Crystal record: LaZnAlGaSn (P4mm)

This crystal was derived from LaZnAl2Si (I4mm; itself a constructed crystal) by replacing Si by Ge, then making a 2 + 2 superlattice of Al and Ga (001) planes (on the ordered crystal's own axes), then replacing Ge by Sn.

Structure relaxed by r2SCAN in the program VASP. Relaxed separately: PBEsol (VASP) and the machine-learned potential PET-OMAD-S.

Computing times, on virtual CPUs of a shared Intel Xeon server
Method | k-points | One run
r2SCAN (VASP) | 8×8×2 | 14 min on 16 CPUs
PBEsol (VASP) | 8×8×2 | 4.2 min on 16 CPUs
v2-sregTM (VASP) | 8×8×2 | 9.6 min on 16 CPUs
PET-OMAD-S | n/a | under 1 s on 1 CPU
One run is the wall time to compute the 20-atom cell from scratch, at fixed geometry with those k-points, plus any analysis of its bands, orbitals and charges, which differs between methods.

The density of states is a broadened average over interpolated bands, and can be 20% or more from the value at the Fermi level itself.

The crystal is tetragonal (P4mm). Its primitive cell in POSCAR format:
LaZnAlGaSn
1.0
4.5374 0 0
0 4.5374 0
0 0 21.4661
Ga Al Sn Zn La
4 4 4 4 4
Direct
0.5 0 0.1242
0 0.5 0.3716
0 0.5 0.1242
0.5 0 0.3716
0.5 0 0.6213
0 0.5 0.8739
0 0.5 0.6213
0.5 0 0.8739
0 0 0.1985
0 0 0.6978
0.5 0.5 0.4458
0.5 0.5 0.9504
0.5 0.5 0.073
0.5 0.5 0.5677
0 0 0.3202
0 0 0.8206
0 0 0.0049
0 0 0.4993
0.5 0.5 0.252
0.5 0.5 0.7524

Formation energy (eV/atom): r2SCAN gives −0.427, PBEsol gives −0.407, PET-OMAD-S gives −0.364
Volume per atom (Å³): r2SCAN gives 22.10, PBEsol gives 21.52, PET-OMAD-S gives 21.48
Density of states within 0.4 eV of E_F (states/eV per atom): r2SCAN gives 0.44, PBEsol gives 0.48

It has no band gap in r2SCAN.

At 0 K, PET-OMAD-S finds it unstable, with imaginary vibration at the zone centre (down to 40i cm⁻¹).